Relaxed surfaces of PbGe2O6 (P321)

Miller indices refer to the conventional cell with roughly a = 8.5 Å, c = 4.6 Å. A slab's termination, or an adsorbate's site, needn't be the most stable one. Unless it was free, the lattice is the bulk crystal's, which may come from another functional.

A (10-10) slab (12 Ge, 36 O and 6 Pb atoms), relaxed in r2SCAN with the first 21 atoms held:
54
Lattice="4.6048 0 0 0 8.4925 0 0 0 28.4866" pbc="T T F"
O 1.337 7.14 11.432
O 1.097 4.237 11.485
O 3.34 8.208 12.127
O 3.508 2.917 12.246
O 3.508 5.585 12.263
Pb 0 1.158 13.025
Ge 0 4.246 13.025
Ge 2.302 6.813 13.025
O 1.097 2.917 13.803
O 1.097 5.585 13.786
O 1.265 8.208 13.922
O 3.508 4.237 14.565
O 3.268 7.14 14.617
O 3.268 1.421 14.734
Ge 2.302 2.963 15.248
Ge 2.268 0 15.476
Pb 0 5.79 15.699
O 1.265 1.488 16.007
O 1.337 4.179 16.327
O 1.265 7.289 16.5
O 3.34 3.042 16.904
O 3.466 8.452 7.132
O 3.372 3.063 7.194
O 3.147 5.718 7.235
Ge 2.545 7.205 8.032
Ge 2.457 4.279 8.132
Pb 4.419 1.528 8.217
O 1.238 5.728 8.591
O 1.349 8.42 8.908
O 1.281 3.021 8.978
O 3.384 7.298 9.644
O 3.246 4.219 9.786
O 3.326 1.5 10.053
Pb 0.08 5.768 10.348
Ge 2.305 0.031 10.585
Ge 2.296 2.952 10.787
O 1.302 1.437 11.299
O 3.321 8.369 17.028
O 3.368 5.701 17.411
Pb 4.565 1.489 17.73
Ge 2.325 4.261 17.909
Ge 2.336 7.168 18.118
O 1.275 5.694 18.589
O 1.234 3.017 18.731
O 1.297 0.032 18.807
O 3.291 7.199 19.645
O 3.194 4.071 19.667
O 3.964 1.388 19.779
Pb 4.586 5.78 20.331
Ge 1.834 3.135 20.429
Ge 0.659 0.401 20.47
O 1.707 1.619 21.266
O 0.967 4.312 21.401
O 0.675 7.477 21.453

A (30-32) slab (42 Ge, 126 O and 21 Pb atoms), relaxed in r2SCAN:
189
Lattice="8.4925 0 0 0 20.1795 0 0 0 27.1551" pbc="T T F"
O 5.826 17.971 7.363
O 7.026 13.838 7.911
O 7.193 6.616 8.036
Pb 6.716 11.385 8.121
O 4.205 19.849 8.21
O 6.886 0.326 8.295
O 1.195 2.534 8.435
O 7.087 2.639 8.404
O 4.632 6.563 8.391
O 4.478 13.482 8.397
O 0.932 19.926 8.398
O 4.365 2.415 8.527
O 4.773 9.208 8.53
O 1.096 13.187 8.491
O 1.222 15.887 8.545
Pb 7.446 18.206 8.577
Ge 8.423 1.321 8.714
Pb 6.984 4.663 8.668
Ge 5.958 7.836 8.746
Ge 8.468 14.63 8.701
Ge 5.611 14.878 8.662
O 4.295 16.251 8.659
Ge 4.488 18.142 8.684
Ge 5.249 0.946 8.826
O 7.291 9.121 8.802
O 7.103 15.986 8.842
O 1.444 9.292 8.935
O 2.86 18.178 9.618
O 2.666 5.041 9.689
Pb 2.704 2.867 9.837
O 0.002 11.36 9.867
O 2.855 11.666 9.934
Pb 3.202 9.497 10.01
O 5.679 18.28 10.025
O 5.412 4.613 10.106
O 0.118 4.871 10.098
Ge 4.22 6.048 10.1
O 5.61 11.59 10.056
Ge 4.24 12.89 10.144
O 0.298 18.129 10.107
Ge 1.629 19.566 10.113
Ge 0.106 9.488 10.161
Pb 2.608 16.055 10.207
Ge 1.293 12.657 10.301
O 0.148 0.794 10.44
Ge 1.35 6.259 10.391
O 2.851 7.291 10.419
O 8.488 14.095 10.448
O 5.463 14.375 10.413
O 2.865 0.722 10.495
O 5.628 7.329 10.467
O 0.075 7.547 10.477
O 2.752 13.97 10.549
O 5.546 0.83 10.616
O 7.157 9.659 11.428
O 4.177 2.838 11.589
O 7.029 3.074 11.634
O 1.36 9.67 11.557
O 7.005 16.665 11.615
O 1.369 3.022 11.743
O 4.503 9.683 11.687
Ge 5.905 11.048 11.813
O 4.254 16.539 11.775
Ge 5.539 17.905 11.825
Ge 4.181 1.004 11.895
Ge 8.469 4.249 11.901
Pb 6.951 14.554 11.88
O 1.231 16.317 11.855
Ge 0.021 17.719 11.928
O 1.374 19.051 11.948
Pb 7.27 0.921 12.021
Ge 5.482 4.138 11.992
O 4.235 5.536 11.96
O 4.527 12.431 11.99
O 1.202 5.717 12.1
Pb 6.993 7.521 12.075
O 4.266 19.292 12.13
O 6.995 5.371 12.246
O 1.367 12.454 12.22
O 7.1 18.956 12.186
O 7.165 12.396 12.27
O 2.756 8.137 13.144
O 2.864 1.142 13.188
O 5.51 1.154 13.277
O 0.109 7.965 13.419
Ge 1.317 9.44 13.375
O 0.036 14.484 13.373
O 2.845 14.77 13.383
O 0.258 1.193 13.466
Pb 2.765 6.065 13.496
O 5.409 7.765 13.478
Ge 4.221 9.223 13.524
O 5.59 14.712 13.544
Ge 1.664 2.52 13.578
O 5.59 10.507 13.611
Ge 0.06 12.61 13.578
Pb 3.136 12.61 13.578
Ge 4.221 15.996 13.631
O 0.258 3.847 13.689
O 0.109 17.255 13.736
O 5.409 17.454 13.677
Pb 2.765 19.154 13.659
O 2.845 10.449 13.772
O 0.036 10.735 13.782
Ge 1.317 15.78 13.78
O 5.51 3.885 13.878
O 2.864 3.898 13.967
O 2.756 17.082 14.011
O 1.367 12.765 14.935
O 7.165 12.823 14.885
O 6.995 19.848 14.909
O 4.266 5.927 15.025
O 7.1 6.263 14.969
Pb 7.27 4.118 15.134
Pb 6.993 17.698 15.08
O 1.202 19.502 15.055
Ge 5.482 0.902 15.163
O 1.374 6.168 15.207
Ge 0.021 7.5 15.227
O 4.527 12.789 15.165
O 4.235 19.683 15.195
Ge 8.469 0.791 15.254
Ge 4.181 4.036 15.26
Ge 5.539 7.314 15.33
O 1.231 8.903 15.3
Pb 6.951 10.666 15.275
Ge 5.905 14.171 15.342
O 1.369 2.018 15.412
O 4.254 8.681 15.38
O 7.029 1.966 15.521
O 7.005 8.555 15.54
O 4.503 15.536 15.468
O 4.177 2.202 15.566
O 1.36 15.549 15.599
O 7.157 15.56 15.727
O 5.546 4.209 16.54
O 2.752 11.249 16.606
O 0.148 4.246 16.715
O 2.865 4.318 16.66
O 5.463 10.844 16.742
O 8.488 11.124 16.707
O 0.075 17.672 16.678
O 2.851 17.928 16.736
O 5.628 17.89 16.688
Ge 1.35 18.96 16.764
Pb 2.608 9.165 16.948
Ge 1.293 12.562 16.855
O 5.412 0.427 17.05
Ge 1.629 5.653 17.042
O 0.298 7.09 17.048
Ge 4.24 12.329 17.011
Ge 0.106 15.731 16.994
O 0.118 0.169 17.058
O 5.679 6.939 17.13
O 5.61 13.629 17.099
Pb 3.202 15.723 17.146
Ge 4.22 19.172 17.056
O 2.855 13.553 17.221
Pb 2.704 2.173 17.318
O 0.002 13.859 17.288
O 2.666 -0.001 17.466
O 2.86 7.042 17.537
O 1.444 15.927 18.22
Ge 5.249 4.094 18.329
O 7.103 9.233 18.313
Ge 8.423 3.718 18.441
O 7.291 16.098 18.353
Ge 5.958 17.383 18.409
Pb 6.984 0.376 18.487
Ge 4.488 7.077 18.471
O 4.295 8.969 18.496
Ge 5.611 10.341 18.493
Ge 8.468 10.589 18.454
O 4.365 2.624 18.628
Pb 7.446 7.014 18.579
O 1.222 9.332 18.61
O 4.773 16.011 18.625
O 1.195 2.506 18.72
O 1.096 12.032 18.664
O 7.087 2.401 18.751
O 0.932 5.293 18.757
O 4.478 11.737 18.758
O 4.632 18.657 18.764
O 6.886 4.714 18.86
O 4.205 5.371 18.945
Pb 6.716 13.834 19.035
O 7.193 18.603 19.119
O 7.026 11.381 19.244
O 5.826 7.249 19.792

A (11-21) slab (24 Ge, 72 O and 12 Pb atoms), relaxed in r2SCAN with the first 44 atoms held:
108
Lattice="9.6606 0 0 -1.5379 9.5374 0 0 0 26.7015" pbc="T T F"
O 7.417 2.725 11.118
O 3.736 5.587 11.097
O 0.045 8.941 11.276
Pb 6.765 0.725 11.362
Pb -0.361 6.794 11.362
Pb 3.032 3.561 11.646
O 8.432 4.808 11.641
O 2.479 1.527 11.849
O 4.885 8.111 11.761
Ge 6.616 4.339 11.88
Ge 3.231 7.222 11.88
Ge 0.688 0.808 12.171
O 1.51 6.373 12.261
O 7.116 9.531 12.257
O 5.087 3.336 12.359
Ge 6.585 7.732 12.497
O 2.499 8.918 12.525
O 0.08 2.549 12.586
O 6.07 5.927 12.731
O 8.276 7.342 13.248
O 6.216 1.048 13.453
O 2.318 4.106 13.564
O 7.04 3.667 13.668
O 3.404 6.634 13.669
O 1.302 0.354 13.891
Ge 1.738 5.822 14.035
Ge 5.504 2.681 14.081
O -0.048 5.303 14.24
O 5.931 8.165 14.218
O 3.778 1.98 14.398
Pb 8.96 3.303 14.484
Pb 1.834 9.372 14.484
Pb 5.227 6.138 14.768
O 0.966 7.385 14.763
O 8.618 1.151 14.882
Ge 6.963 0.262 15.002
O 4.674 4.104 14.971
Ge -0.85 6.916 15.002
Ge 2.883 3.385 15.293
O 1.188 2.57 15.379
O 3.705 8.95 15.382
O 7.282 5.913 15.481
Ge 0.657 0.772 15.619
O 6.232 1.958 15.647
O 0.235 5.404 7.245
O 1.108 8.009 7.284
O 5.958 8.508 7.294
O 8.427 1.61 7.364
O 5.272 4.711 7.694
O 5.135 0.195 7.848
O 1.586 2.989 7.837
Ge 7.041 0.6 7.866
Ge -0.261 7.019 7.952
O 7.614 6.437 8.108
Pb 2.93 7.692 8.249
Pb 7.142 4.24 8.328
Pb 0.65 1.209 8.391
O 6.145 2.194 8.416
O 2.777 5.474 8.485
O -1.194 8.616 8.471
Ge 1.093 4.56 8.603
Ge 6.607 7.801 8.887
Ge 4.47 1.698 8.955
O 8.958 3.746 9.118
O 4.869 6.97 9.085
O 2.887 0.784 9.194
Ge 4.455 5.151 9.321
O 0.425 6.377 9.487
O 5.977 9.513 9.519
O 3.899 3.333 9.586
O 6.105 4.795 10.184
O 2.496 8.032 10.331
O 0.118 1.535 10.439
O 1.214 4.038 10.475
O 4.837 1.061 10.61
O 7.252 7.367 10.696
Ge -0.441 3.245 10.928
Ge 3.259 0.083 10.961
O 2.231 5.095 15.734
O 8.262 8.502 15.844
O 2.33 0.349 16.328
O 8.359 3.648 16.51
O 4.364 6.699 16.587
O -0.394 6.248 16.8
O 5.625 9.205 16.827
O 3.494 2.859 16.907
Ge 7.724 5.301 17.317
Ge 3.936 8.45 17.274
O 0.023 1.243 17.363
O 5.947 4.625 17.599
O 2.105 7.845 17.583
Pb 1.484 5.762 17.658
Pb 5.737 2.347 17.775
O 4.67 0.402 17.938
Pb 7.517 8.704 17.888
Ge 1.181 9.412 18.04
Ge 9.011 2.903 18.053
Ge 4.902 6.016 18.182
O 6.859 6.713 18.186
O 1.185 3.59 18.383
Ge 2.877 2.904 18.57
O 3.309 5.122 18.608
O 7.609 1.978 18.707
O 8.558 4.55 18.744
O -0.207 8.411 18.66
O 4.524 7.637 18.84
O 2.34 1.276 19.041
O 4.464 2.952 19.369

A (10-11) slab (18 Ge, 54 O and 9 Pb atoms), relaxed in r2SCAN with the first 27 atoms held:
81
Lattice="8.4925 0 0 4.2463 8.6774 0 0 0 25.7255" pbc="T T F"
O 4.53 7.42 11.113
Pb 2.702 0.921 11.242
O 7.154 7.394 11.327
O 9.822 7.408 11.318
O 2.758 3.03 11.413
O 8.56 2.798 11.643
O 5.45 2.613 11.674
Ge 9.776 4.225 11.889
Ge 4.246 4.013 11.982
O 2.826 5.173 12.435
O 5.599 5.272 12.373
O 8.502 5.443 12.548
Ge 8.493 7.331 12.661
Pb 11.581 7.331 12.661
O 4.256 0.541 12.774
O 1.353 0.713 12.949
O 7.072 0.812 12.887
Ge 8.493 1.971 13.34
Ge 5.53 1.76 13.433
O 9.697 3.371 13.648
O 4.314 3.187 13.679
O 7.004 2.954 13.909
O 7.154 7.268 13.995
O 9.822 7.254 14.004
Pb 6.948 5.064 14.08
O 4.53 7.242 14.209
Ge 5.925 8.553 14.613
O 2.9 0.448 6.966
O 7.428 5.216 7.238
Pb 7.14 7.171 7.429
O 9.981 4.943 7.508
O 4.834 4.02 7.563
O 0.232 0.343 7.686
O 5.447 0.141 7.77
Ge 4.159 1.331 8.024
O 5.288 2.818 8.142
O 2.683 2.496 8.206
Ge 1.076 1.769 8.254
O 8.35 3.042 8.503
Pb 3.149 4.829 8.693
Ge 8.618 4.96 8.711
O 8.565 6.809 9
O 5.627 6.949 9.02
O 11.363 7.04 8.968
Ge 4.237 8.17 9.366
Ge 9.845 8.033 9.473
O 4.203 0.742 9.752
O 1.132 0.942 9.864
O 7.007 0.57 9.961
O 7.137 4.842 9.983
O 9.837 4.705 10.114
Pb 6.902 2.698 10.157
O 4.547 4.771 10.306
Ge 5.914 6.122 10.714
O 8.727 1.212 15.043
O 5.464 1.185 15.18
Pb 2.752 3.505 15.166
O 2.794 5.554 15.369
O 2.722 1.249 15.524
O 5.505 5.23 15.534
O 8.574 5.234 15.475
Ge 9.785 6.676 15.825
Ge 4.267 6.604 16.051
O 5.607 7.986 16.337
O 11.293 7.644 16.403
O 8.542 7.855 16.501
Pb 7.182 1.111 16.586
O 7.064 3.289 16.637
Ge 4.326 1.077 16.701
O 4.302 3.069 16.732
O 9.816 3.089 16.867
Ge 8.496 4.397 17.096
Ge 1.556 1.201 17.175
Ge 5.593 4.386 17.152
O 4.465 5.703 17.634
O 9.625 5.743 17.591
O 5.617 1.034 17.922
O 3.036 0.948 18.033
O 8.617 1.038 18.11
O 7.094 5.13 18.081
Pb 8.2 7.215 18.673

A (01-11) slab (18 Ge, 54 O and 9 Pb atoms), relaxed in r2SCAN with the first 33 atoms held:
81
Lattice="8.4925 0 0 -4.2463 8.6774 0 0 0 26.0666" pbc="T T F"
O 5.667 5.627 10.936
Ge 2.567 3.665 11.024
O 2.893 5.528 10.998
O 5.667 1.704 11.113
O 2.893 1.803 11.051
O -0.01 5.61 11.228
Pb 1.544 7.154 11.556
Ge 7.209 1.781 12.204
O 3.042 8.504 12.204
Ge 4.246 1.606 12.354
O 3.962 3.456 12.38
O -0.068 8.395 12.356
O -1.329 3.645 12.459
O 1.339 3.659 12.45
O -2.758 8.086 12.465
Ge 0 4.887 12.976
Pb 5.404 4.887 12.976
O 5.734 1.688 13.487
O -1.329 6.129 13.493
O 1.339 6.115 13.501
O -0.068 1.379 13.595
O 3.962 6.319 13.572
Ge 4.246 8.169 13.597
O 3.042 1.271 13.748
Ge -1.284 7.993 13.747
Pb 1.544 2.62 14.395
O -0.01 4.164 14.723
O -2.826 8.071 14.839
Ge 2.567 6.109 14.927
O 2.893 7.971 14.901
O 5.667 4.148 15.016
O 2.893 4.247 14.954
O -0.01 8.054 15.131
O 1.488 7.856 7.235
O 0.397 3.222 7.285
Pb 1.551 4.761 7.826
O 3.115 6.019 8.115
O 3.993 1.016 8.298
O 7.184 1.239 8.33
O -0.069 6.049 8.381
Ge 2.811 8.084 8.433
O -2.74 5.613 8.52
Ge 0.09 7.934 8.487
O 1.267 1.119 8.666
Ge 0.09 2.419 9.023
Pb 5.399 2.362 9.097
O -1.316 3.639 9.407
O 3.92 3.839 9.557
Ge 4.327 5.68 9.603
O 4.104 7.573 9.583
O 1.328 3.707 9.689
Ge -1.357 5.584 9.723
O -1.225 7.56 9.725
O 1.474 8.04 9.681
Pb 1.509 0.207 10.494
O -0.108 1.72 10.81
Pb 5.794 0.939 15.433
Ge -1.323 4.152 16.228
O 1.369 1.834 16.318
O 7.245 2.22 16.282
O 3.905 5.913 16.347
O -1.261 6.088 16.322
O 1.374 6.111 16.296
O 4.141 2.153 16.394
Ge 4.307 4.074 16.353
Pb -2.988 7.191 16.781
Ge 0.053 7.293 16.892
O 5.749 4.268 17.415
O 1.347 8.588 17.361
O 4.164 8.642 17.409
Ge 2.732 1.702 17.465
O -1.308 8.511 17.474
O -0.046 3.807 17.608
Ge -0.01 1.966 17.759
O 3.065 3.742 17.784
Pb 1.665 5.195 18.253
Ge 2.739 8.4 18.489
O 0.148 6.534 18.569
O 1.53 1.816 18.773
O 7.258 1.385 19.015
O 2.91 6.832 19.168

A (20-21) slab (24 Ge, 72 O and 12 Pb atoms), relaxed in r2SCAN with the first 44 atoms held:
108
Lattice="8.4925 0 0 4.2463 11.786 0 0 0 25.927" pbc="T T F"
Pb 6.948 1.929 10.894
O 1.204 0.189 11.046
O 4.314 0.025 11.136
O 8.502 9.015 11.158
O 11.318 9.308 11.175
Ge 4.246 10.552 11.219
O 5.599 9.235 11.267
Ge 9.776 10.383 11.377
O 11.251 11.668 11.431
Pb 3.088 7.197 11.677
Ge 8.493 7.197 11.677
O 2.758 2.725 11.923
Ge 9.776 4.01 11.978
Ge 4.246 3.841 12.135
O 5.599 5.158 12.087
O 8.56 2.582 12.218
O 2.826 5.085 12.179
O 8.502 5.378 12.196
O 5.45 2.418 12.308
Pb 2.702 0.678 12.461
O 7.154 7.579 12.957
O 9.822 7.568 12.97
Ge 5.925 8.996 13.114
O 4.53 10.366 13.06
O 4.53 7.625 13.167
O 7.154 10.413 13.271
O 9.822 10.423 13.258
Pb 6.948 5.528 13.767
O 9.697 3.787 13.92
O 4.256 0.827 14.032
O 7.072 1.12 14.049
O 4.314 3.623 14.01
O 1.353 1.047 14.14
Ge 8.493 2.364 14.093
Ge 5.53 2.195 14.25
O 7.004 3.48 14.304
Ge 8.493 10.795 14.551
Pb 11.581 10.795 14.551
O 2.758 6.324 14.797
Ge 9.776 7.608 14.851
Ge 4.246 7.439 15.008
O 5.599 8.757 14.961
O 11.318 8.683 15.052
O 8.502 8.976 15.069
O 7.133 0.39 7.036
O 4.681 3.021 7.233
O 4.588 0.501 7.394
O 7.251 2.995 7.391
O 1.459 3.291 7.546
Ge 5.963 1.758 7.565
O 11.387 8.285 7.981
O 5.479 8.376 8.046
Pb 11.218 10.332 7.96
O 8.529 5.386 8.12
O 2.768 5.975 8.209
O 8.711 8.125 8.163
O 5.448 5.65 8.378
Ge 4.303 7.084 8.439
Ge 9.598 6.676 8.618
Ge 8.517 3.634 8.657
Pb 3.158 3.672 8.661
O 6.938 10.925 8.915
Ge 4.219 0.21 9.193
Ge 1.333 0.463 9.294
O 2.84 1.489 9.281
O 5.608 1.513 9.342
O 8.545 1.754 9.271
O 4.342 10.827 9.301
Pb 7.029 8.776 9.399
O 9.664 10.579 9.403
O 7.13 3.948 9.949
O 9.811 4 10.113
Ge 5.921 5.368 10.147
O 4.503 6.875 10.229
O 4.496 4.048 10.272
O 7.178 6.767 10.363
O 9.844 6.852 10.407
O 5.442 5.988 15.114
O 8.517 6.205 15.054
Pb 2.615 4.287 15.514
O 9.817 11.138 15.823
O 7.162 11.179 15.83
O 8.86 2.24 15.95
Ge 1.724 0.816 16.044
O 5.717 2.141 16.073
O 4.411 11.332 16.05
O 2.979 2.25 16.4
O 9.725 7.368 16.817
Pb 6.778 9.192 16.819
Ge 5.531 5.721 16.895
Ge 8.516 5.997 16.85
O 4.373 7.173 16.897
O 4.254 4.433 17.03
O 7.081 4.725 17.004
O 9.654 4.665 17.167
Ge 4.518 2.293 17.389
O 6.978 7.011 17.351
Pb 7.449 2.613 17.494
Ge 9.469 10.956 17.58
O 1.534 0.511 17.802
Ge 4.3 11.236 17.871
O 11.074 10.283 18.036
O 4.482 0.644 18.104
O 5.081 9.628 18.14
O 8.423 9.644 18.064
Pb 11.304 8.015 18.368
O 7.538 0.799 18.527
O 5.646 2.975 18.597

A (21-31) slab (30 Ge, 90 O and 15 Pb atoms), relaxed in r2SCAN with the first 54 atoms held:
135
Lattice="9.6606 0 0 0.6571 12.5104 0 0 0 27.3756" pbc="T T F"
Pb 1.834 11.908 11.336
O 6.423 0.772 11.394
O 5.931 10.672 11.38
O 8.654 2.27 11.52
Ge 5.426 12.451 11.731
O 2.318 6.579 11.759
Ge 1.738 8.359 11.788
O 4.037 1.744 11.933
O 7.04 6.179 11.97
O 9.612 7.906 12.116
O 0.966 10.053 12.102
Ge 8.123 0.588 12.202
O 3.705 11.724 12.312
O 6.216 3.59 12.415
Pb 5.227 8.847 12.418
Ge 8.811 9.659 12.451
Ge 5.504 5.328 12.616
Pb 8.96 6.031 12.851
O 8.265 11.409 12.878
O 0.153 0.398 13.026
O 1.302 3.028 13.013
O 3.778 4.729 13.098
O 4.674 6.928 13.122
O 7.282 8.807 13.165
Ge 2.883 6.312 13.613
O 2.274 8.102 13.581
O 5.599 12.328 13.61
Pb 3.372 2.672 13.716
O 7.469 1.437 13.76
O 8.618 4.047 13.774
O 1.188 5.545 13.9
Ge 6.963 3.215 14.111
O 4.513 9.853 14.139
Ge 3.933 11.633 14.168
O 6.232 5.019 14.313
O 9.235 9.454 14.349
O 2.504 0.818 14.482
O 2.147 11.181 14.495
Ge 0.657 3.863 14.582
O 5.243 2.488 14.692
Ge 0.688 0.424 14.831
O 8.411 6.865 14.795
Pb 7.422 12.122 14.798
Ge 7.699 8.603 14.996
Pb 1.495 9.305 15.231
O 0.142 2.173 15.258
O 2.348 3.673 15.406
O 3.497 6.302 15.392
O 5.973 8.003 15.477
O 6.869 10.203 15.502
O 9.476 12.082 15.545
O 7.137 3.092 15.99
Ge 5.078 9.587 15.993
O 4.469 11.377 15.96
O 2.581 11.943 6.812
O 9.735 9.864 7.436
Pb 0.694 1.92 7.547
O 2.67 9.444 7.704
Ge 1.478 10.851 7.754
O 9.96 12.37 8.006
Pb 4.109 11.937 8.299
O 2.764 1.564 8.4
O 7.272 8.902 8.359
O 0.967 5.784 8.749
O 7.45 1.647 8.758
O 3.806 7.175 8.878
O 7.114 11.505 8.932
Pb 9.231 8.565 8.991
O 4.86 9.995 8.973
Ge 7.878 -0.001 9.084
Ge 3.298 8.846 9.24
O 9.75 3.257 9.355
O 2.306 11.179 9.425
O 4.764 2.979 9.519
O 7.355 4.675 9.536
Ge 9.223 5.001 9.512
O 8.369 6.723 9.655
Ge 6.625 9.905 9.736
Pb 2.85 5.65 9.918
O 1.476 8.38 9.909
O 4.113 0.303 10.074
Ge 3.35 2.076 10.135
Ge 6.638 6.4 10.231
Pb 6.633 2.76 10.38
O 6.046 8.131 10.47
O 2.435 3.678 10.569
O 9.416 12.281 10.646
O 1.6 1.456 10.748
O 5.082 5.546 10.736
O 8.31 9.696 10.665
O 3.39 9.038 11.132
Ge 0.655 2.98 11.221
O 9.691 4.796 11.251
Pb 5.497 5.957 16.019
O 9.668 4.737 16.124
O 1.152 7.325 16.223
O 3.374 8.82 16.306
O 5.934 0.623 16.418
Ge 9.15 6.514 16.536
Ge 5.487 2.512 16.617
O 8.414 8.317 16.722
O 1.186 0.248 16.775
O 4.651 4.134 16.924
O 3.687 2.018 17.047
O 7.327 5.758 17.008
Ge 2.776 3.781 17.149
Ge 2.763 7.109 17.134
O 0.919 10.185 17.09
Pb 9.083 2.985 17.332
Ge 9.948 11.969 17.46
Pb 3.14 0.055 17.649
O 5.679 9.488 17.705
O 2.441 5.429 17.764
O 4.57 6.922 17.759
O 8.411 1.025 17.946
O 8.171 11.371 17.899
O 1.463 2.942 18.027
Ge 6.523 0.409 18.117
O 6.052 2.127 18.353
O 9.304 6.28 18.35
O 2.299 8.152 18.589
Pb 7.991 9.313 18.629
Ge 1.64 9.812 18.744
Ge 7.652 5.605 18.788
O 5.597 12.153 18.76
O 8.208 3.93 19.01
O 3.428 10.641 19.006
O 1.09 11.56 19.062
O 7.147 7.441 19.227
Ge 5.387 7.028 19.339
Ge 5.059 9.937 19.309
O 5.996 5.396 19.623
O 9.846 9.2 19.628
O 4.614 8.359 20.139
O 6.624 10.171 20.081

A (10-12) slab (30 Ge, 90 O and 15 Pb atoms), relaxed in r2SCAN with the first 54 atoms held:
135
Lattice="8.4925 0 0 0 15.4134 0 0 0 26.7389" pbc="T T F"
O 4.256 11.568 11.392
O 4.53 3.23 11.527
Ge 4.246 15.127 11.505
Ge 1.284 15.355 11.469
Pb 2.702 7.218 11.604
O 1.353 11.689 11.605
O 7.072 11.801 11.569
O 1.329 3.166 11.722
O 7.154 3.151 11.727
O 2.908 9.371 12.079
O 5.575 9.355 12.084
O 2.826 0.721 12.237
O 5.599 0.833 12.202
Pb 6.948 5.304 12.203
O 0.284 9.292 12.28
Ge 5.53 12.58 12.338
Ge 0 12.808 12.302
O 0.01 0.954 12.415
O 7.004 7.302 12.903
O 4.314 13.898 12.937
Ge 0 2.751 13.002
Pb 3.088 2.751 13.002
O 1.204 6.832 13.05
Ge 1.679 10.458 13.002
O 1.204 14.084 12.954
O 4.314 7.018 13.067
O 7.004 13.615 13.101
O 0.01 4.549 13.589
Ge 0 8.108 13.702
Ge 5.53 8.337 13.666
O 0.284 11.624 13.724
Pb 6.948 0.199 13.801
O 5.599 4.67 13.802
O 2.826 4.782 13.767
O 2.908 11.545 13.925
O 5.575 11.561 13.92
O 1.329 2.336 14.282
O 7.154 2.352 14.277
O 7.072 9.115 14.434
O 1.353 9.227 14.399
Pb 2.702 13.698 14.4
O 4.53 2.273 14.477
Ge 1.284 5.561 14.535
Ge 4.246 5.789 14.499
O 4.256 9.348 14.612
O 2.758 0.283 15.1
O 0.068 6.879 15.134
Ge 5.925 3.439 15.199
O 5.45 7.066 15.151
Ge 4.246 11.146 15.199
Pb 7.335 11.146 15.199
O 5.45 15.226 15.247
O 0.068 0 15.264
O 2.758 6.596 15.298
O 7.395 2.286 7.196
O 1.264 10.504 7.231
O 1.475 1.535 7.424
O 0.536 8.009 7.797
O 8.003 15.168 7.851
Pb 7.272 4.114 8.028
Ge 0.325 11.703 8.102
O 7.249 12.42 8.122
O 6.972 6.118 8.232
Ge 8.389 1.388 8.526
O 0.998 5.308 8.545
O 4.421 5.683 8.649
Ge 1.434 9.283 8.647
O 1.507 12.942 8.567
Pb 2.915 1.368 8.799
Ge 0.137 6.801 9.102
O 2.82 3.42 9.342
O 0.078 3.08 9.364
O 5.621 3.329 9.372
O 2.946 10.153 9.417
Pb 7.05 14.196 9.375
Ge 5.544 6.816 9.465
O 0.261 10.442 9.462
O 5.637 10.135 9.611
O 1.201 0.821 9.91
O 7.033 1.03 9.85
O 7.086 7.71 9.9
O 4.507 0.851 9.969
Ge 4.223 4.422 9.986
O 1.364 7.902 10.037
Ge 1.265 4.264 10.123
Pb 2.712 12.28 10.089
O 4.251 7.935 10.166
O 8.47 5.535 10.692
Ge 4.302 9.728 10.74
O 5.443 13.829 10.748
O 2.805 14.327 10.661
Ge 5.942 2.127 10.809
O 2.744 5.244 10.846
O 5.431 5.641 10.85
Pb 7.279 9.737 10.82
O 0.085 13.996 10.869
Ge 1.309 1.272 15.88
O 4.273 12.911 15.854
O 1.345 13.014 15.926
Ge 4.222 1.087 16.026
O 4.548 4.684 16.036
O 1.248 4.662 16.124
Pb 2.782 8.605 16.105
O 7.067 13.148 16.125
O 7.088 4.452 16.236
Pb 6.994 6.524 16.465
O 5.589 10.724 16.477
O 2.874 10.781 16.513
O 2.846 2.133 16.638
O 5.623 2.199 16.625
O 0.02 2.391 16.566
Ge 5.533 14.06 16.588
O 0.081 10.527 16.731
Ge 0.177 14.141 16.873
O 1.129 8.146 17.318
Pb 2.97 4.276 17.354
O 7.046 8.344 17.375
Ge 1.393 11.617 17.368
O 4.399 15.217 17.382
O 1.011 0.227 17.451
Ge 0.039 3.974 17.503
O 4.257 8.561 17.751
Ge 5.711 9.477 17.771
O 6.986 14.785 17.751
Pb 7.238 1.378 17.945
O 8.279 5.75 18.111
O 0.585 12.973 18.192
O 2.724 6.151 18.523
Ge 0.013 9.394 18.474
O 1.468 3.64 18.579
Ge 1.159 6.862 18.59
O 7.373 3.219 18.769
O 1.373 10.493 18.796
O 6.859 10.117 18.959
O 0.33 8.006 19.641
